Relaxed crystal structures

BaGe2O4 (Cmmm), relaxed in r2SCAN:
{"group": "Cmmm", "cell": {"a": 6.499, "b": 9.335, "c": 3.694}, "sites": [["Ba", "2a", 0, 0, 0], ["Ge", "4j", 0, 0.3517, 0.5], ["O", "4h", 0.3051, 0, 0.5], ["O", "4i", 0, 0.2911, 0]]}

BaGe2O4 (Pnma), relaxed in r2SCAN:
{"group": "Pmcn", "cell": {"a": 7.05, "b": 4.762, "c": 14.538}, "sites": [["Ba", "4c", 0.75, 0.7828, 0.0532], ["Ge", "8d", 0.078, 0.3394, 0.1864], ["O", "8d", 0.0011, 0.6941, 0.2063], ["O", "8d", 0.9769, 0.2435, 0.0835]]}

BaGe2O4 (P21/c), relaxed in r2SCAN:
{"group": "P2_1/n", "cell": {"a": 4.895, "b": 13.403, "c": 8.038, "beta": 89.66}, "sites": [["Ba", "4e", 0.7795, 0.0566, 0.7998], ["Ge", "4e", 0.3396, 0.1872, 0.0676], ["Ge", "4e", 0.3134, 0.1578, 0.5], ["O", "4e", 0.3529, 0.1392, 0.2725], ["O", "4e", 0.6781, 0.2135, 0.0001], ["O", "4e", 0.6679, 0.1975, 0.5591], ["O", "4e", 0.2451, 0.0852, 0.9487]]}

BaGe2O4 (P21/c), relaxed in r2SCAN:
{"group": "P2_1/c", "cell": {"a": 5.442, "b": 8.495, "c": 10.707, "beta": 90.8}, "sites": [["Ba", "4e", 0.9954, 0.1117, 0.3334], ["Ge", "4e", 0.4752, 0.2707, 0.0823], ["Ge", "4e", 0.4823, 0.4133, 0.3364], ["O", "4e", 0.2436, 0.3987, 0.0426], ["O", "4e", 0.6546, 0.293, 0.4551], ["O", "4e", 0.6795, 0.3422, 0.2018], ["O", "4e", 0.3403, 0.0983, 0.1485]]}

BaGe2O4 (R-3), relaxed in r2SCAN:
{"group": "R-3", "cell": {"a": 5.245, "c": 33.745}, "sites": [["Ba", "6c", 0, 0, 0.7107], ["Ge", "6c", 0, 0, 0.4186], ["Ge", "6c", 0, 0, 0.1298], ["O", "6c", 0, 0, 0.3661], ["O", "18f", 0.2817, 0.3204, 0.098]]}

BaGe2O4 (P21/c), relaxed in r2SCAN:
{"group": "P2_1/c", "cell": {"a": 5.655, "b": 8.382, "c": 10.472, "beta": 94.62}, "sites": [["Ba", "4e", 0.9992, 0.1373, 0.3046], ["Ge", "4e", 0.4435, 0.3023, 0.0623], ["Ge", "4e", 0.5389, 0.4199, 0.3368], ["O", "4e", 0.2367, 0.4067, 0.3103], ["O", "4e", 0.6622, 0.2862, 0.456], ["O", "4e", 0.6779, 0.3598, 0.1949], ["O", "4e", 0.3459, 0.1136, 0.139]]}

BaGe2O4 (Pna21), relaxed in r2SCAN:
{"group": "Pna2_1", "cell": {"a": 13.483, "b": 4.868, "c": 7.853}, "sites": [["Ba", "4a", 0.054, 0.8019, 0.76], ["Ge", "4a", 0.1738, 0.3434, 0.0576], ["Ge", "4a", 0.1731, 0.3161, 0.5005], ["O", "4a", 0.1381, 0.3509, 0.274], ["O", "4a", 0.199, 0.682, -0.0166], ["O", "4a", 0.2102, 0.6781, 0.5409], ["O", "4a", 0.068, 0.2418, 0.9509]]}

BaGe2O4 (P-1), relaxed in r2SCAN:
{"group": "P-1", "cell": {"a": 4.948, "b": 8.048, "c": 7.362, "alpha": 117.19, "beta": 92.97, "gamma": 89.93}, "sites": [["Ba", "2i", 0.2548, 0.6275, 0.3629], ["Ge", "2i", 0.7812, 0.2581, 0.1247], ["Ge", "2i", 0.2469, 0.1363, 0.8077], ["O", "2i", 0.1283, 0.2554, 0.0732], ["O", "2i", 0.6046, 0.2223, 0.8949], ["O", "2i", 0.7127, 0.1057, 0.2288], ["O", "2i", 0.7395, 0.4779, 0.3287]]}

BaGe2O4 (P21/c), relaxed in r2SCAN:
{"group": "P2_1/c", "cell": {"a": 7.399, "b": 4.63, "c": 7.656, "beta": 115.36}, "sites": [["Ba", "2b", 0.5, 0, 0], ["Ge", "4e", 0.0874, 0.0536, 0.1702], ["O", "4e", 0.0693, 0.4303, 0.2184], ["O", "4e", 0.3409, 0.9858, 0.2763]]}

BaGe2O4 (P212121), relaxed in r2SCAN:
{"group": "P2_12_12_1", "cell": {"a": 5.306, "b": 8.426, "c": 10.942}, "sites": [["Ba", "4a", 0.041, 0.7948, 0.3501], ["Ge", "4a", 0.5283, -0.0203, 0.1141], ["Ge", "4a", 0.528, 0.1019, 0.3805], ["O", "4a", 0.3566, 0.1494, 0.0858], ["O", "4a", 0.7697, 0.0302, 0.4873], ["O", "4a", 0.7232, 0.0175, 0.2444], ["O", "4a", 0.3464, 0.809, 0.1421]]}

BaGe2O4 (P21/c), relaxed in r2SCAN:
{"group": "P2_1/c", "cell": {"a": 8.083, "b": 4.935, "c": 14.69, "beta": 117.55}, "sites": [["Ba", "4e", 0.1324, 0.7812, 0.9331], ["Ge", "4e", 0.7564, 0.327, 0.8114], ["Ge", "4e", 0.6368, 0.8049, 0.6517], ["O", "4e", 0.7704, 0.675, 0.7854], ["O", "4e", 0.7016, 0.1648, 0.6938], ["O", "4e", 0.6031, 0.2734, 0.8643], ["O", "4e", 0.974, 0.2551, 0.9131]]}

BaGe2O4 (P21/c), relaxed in r2SCAN:
{"group": "P2_1/n", "cell": {"a": 4.923, "b": 13.205, "c": 8.066, "beta": 92.9}, "sites": [["Ba", "4e", 0.2739, 0.133, 0.5141], ["Ge", "4e", 0.7889, 0.0623, 0.2051], ["Ge", "4e", 0.2614, 0.1608, 1.0077], ["O", "4e", 0.1418, 0.0829, 0.1824], ["O", "4e", 0.6239, 0.1603, 0.0897], ["O", "4e", 0.7057, 0.9356, 0.157], ["O", "4e", 0.7482, 0.0675, 0.4178]]}

BaGe2O4 (P3), relaxed in r2SCAN:
{"group": "P3", "cell": {"a": 8.703, "c": 5.446}, "sites": [["Ba", "3d", 0.3996, -0.0008, 0], ["Ge", "3d", 0.7111, -0.0096, 0.483], ["Ge", "1a", 0, 0, 0.8757], ["Ge", "1b", "1/3", "2/3", 0.4842], ["Ge", "1c", "2/3", "1/3", 0.5288], ["O", "3d", 0.4856, 0.3295, 0.3451], ["O", "3d", 0.3276, 0.4794, 0.6728], ["O", "3d", 0.2215, 0.1124, 0.6878], ["O", "3d", 0.1611, 0.2946, 0.2387]]}

BaGe2O4 (P-1), relaxed in r2SCAN:
{"group": "P-1", "cell": {"a": 6.953, "b": 7.312, "c": 9.926, "alpha": 96.72, "beta": 109.69, "gamma": 93.67}, "sites": [["Ba", "2i", 0.1408, 0.1892, 0.4052], ["Ba", "2i", 0.2261, 0.2339, 0.9772], ["Ge", "2i", 0.2447, 0.7327, 0.9907], ["Ge", "2i", 0.3028, 0.5902, 0.6873], ["Ge", "2i", 0.2918, 0.6348, 0.3177], ["Ge", "2i", 0.4652, 0.0056, 0.7155], ["O", "2i", 0.0498, 0.8499, 0.8934], ["O", "2i", 0.1723, 0.6075, 0.1115], ["O", "2i", 0.2072, 0.0177, 0.6378], ["O", "2i", 0.3494, 0.5818, 0.889], ["O", "2i", 0.349, 0.8955, 0.3488], ["O", "2i", 0.4386, 0.3925, 0.662], ["O", "2i", 0.4584, 0.8973, 0.0976], ["O", "2i", 0.4682, 0.2255, 0.2743]]}

SrGe2O4 (P-1), relaxed in r2SCAN:
{"group": "P-1", "cell": {"a": 6.745, "b": 7.042, "c": 9.748, "alpha": 96.91, "beta": 110.18, "gamma": 92.91}, "sites": [["Sr", "2i", 0.1316, 0.177, 0.3997], ["Sr", "2i", 0.2085, 0.2333, 0.9851], ["Ge", "2i", 0.2544, 0.7165, 0.9891], ["Ge", "2i", 0.288, 0.5797, 0.6812], ["Ge", "2i", 0.2873, 0.6373, 0.3252], ["Ge", "2i", 0.4586, 0.0086, 0.7207], ["O", "2i", 0.0631, 0.8564, 0.8959], ["O", "2i", 0.1749, 0.595, 0.1137], ["O", "2i", 0.1959, 0.012, 0.6218], ["O", "2i", 0.3249, 0.5365, 0.8784], ["O", "2i", 0.3336, 0.9071, 0.3359], ["O", "2i", 0.4266, 0.3806, 0.636], ["O", "2i", 0.4904, 0.8677, 0.0967], ["O", "2i", 0.4691, 0.2286, 0.2518]]}

SrGe2O4 (P21/c), relaxed in r2SCAN:
{"group": "P2_1/c", "cell": {"a": 5.124, "b": 8.282, "c": 10.601, "beta": 90.09}, "sites": [["Sr", "4e", 0.9989, 0.1081, 0.3384], ["Ge", "4e", 0.483, 0.2781, 0.0802], ["Ge", "4e", 0.4862, 0.4172, 0.3353], ["O", "4e", 0.2451, 0.4117, 0.0361], ["O", "4e", 0.6722, 0.2948, 0.4528], ["O", "4e", 0.702, 0.3455, 0.2007], ["O", "4e", 0.3272, 0.1076, 0.1517]]}
